Relaxed surfaces of LaRu2C2 (Fddd)

Miller indices refer to the conventional cell with roughly a = 6.1 Å, b = 9.2 Å, c = 9.9 Å. A slab's termination, or an adsorbate's site, needn't be the most stable one. Unless it was free, the lattice is the bulk crystal's, which may come from another functional.

A (111) slab with C added as an adsorbate (C9La4Ru8), relaxed in RPBE with the first 11 atoms held:
21
Lattice="5.5906 0 0 -1.8188 5.5886 0 0 0 23.7381" pbc="T T F"
La 4.346 1.339 6.554
C 2.868 3.46 7.072
Ru 1.493 2.077 7.34
C 1.936 0.304 8.015
Ru -1.262 4.305 8.178
Ru 1.538 4.523 8.298
C 0.053 2.824 8.561
Ru 0.389 1.05 9.55
C 2.95 4.977 9.681
La 3.227 2.088 10.082
La 0.41 4.179 11.156
C 0.664 1.318 11.565
Ru 3.268 5.195 11.664
C 3.542 3.419 12.691
Ru 2.112 1.72 12.905
Ru 4.877 1.937 13.042
C 3.523 0.351 13.165
Ru 2.155 4.211 13.909
C 0.648 2.676 14.369
La -0.858 4.955 14.862
C 0.903 3.357 15.5

A (111) slab with O added as an adsorbate (C8La4ORu8), relaxed in RPBE with the first 11 atoms held:
21
Lattice="5.5906 0 0 -1.8188 5.5886 0 0 0 23.7381" pbc="T T F"
La 4.346 1.339 6.554
C 2.868 3.46 7.072
Ru 1.493 2.077 7.34
C 1.936 0.304 8.015
Ru -1.262 4.305 8.178
Ru 1.538 4.523 8.298
C 0.053 2.824 8.561
Ru 0.389 1.05 9.55
C 2.95 4.977 9.681
La 3.227 2.088 10.082
La 0.41 4.179 11.156
C 0.718 1.279 11.534
Ru 3.236 5.226 11.706
C 3.597 3.436 12.676
Ru 2.165 1.75 12.895
Ru -0.649 1.997 13.029
C 3.56 0.316 13.112
Ru 2.23 4.196 13.975
C 0.826 2.861 14.05
La -0.631 5.123 15.015
O 3.052 4.808 15.773

A (111) slab with O added as an adsorbate (C8La4ORu8), relaxed in RPBE with the first 11 atoms held:
21
Lattice="5.5906 0 0 -1.8188 5.5886 0 0 0 23.7381" pbc="T T F"
La 4.346 1.339 6.554
C 2.868 3.46 7.072
Ru 1.493 2.077 7.34
C 1.936 0.304 8.015
Ru -1.262 4.305 8.178
Ru 1.538 4.523 8.298
C 0.053 2.824 8.561
Ru 0.389 1.05 9.55
C 2.95 4.977 9.681
La 3.227 2.088 10.082
La 0.41 4.179 11.156
C 0.651 1.326 11.56
Ru 3.251 5.215 11.683
C 3.569 3.443 12.719
Ru 2.113 1.727 12.897
Ru 4.895 1.963 13.049
C 3.507 0.343 13.116
Ru 2.107 4.174 13.893
C 0.834 2.511 14.472
La -0.82 5.074 14.805
O 0.733 1.811 15.577
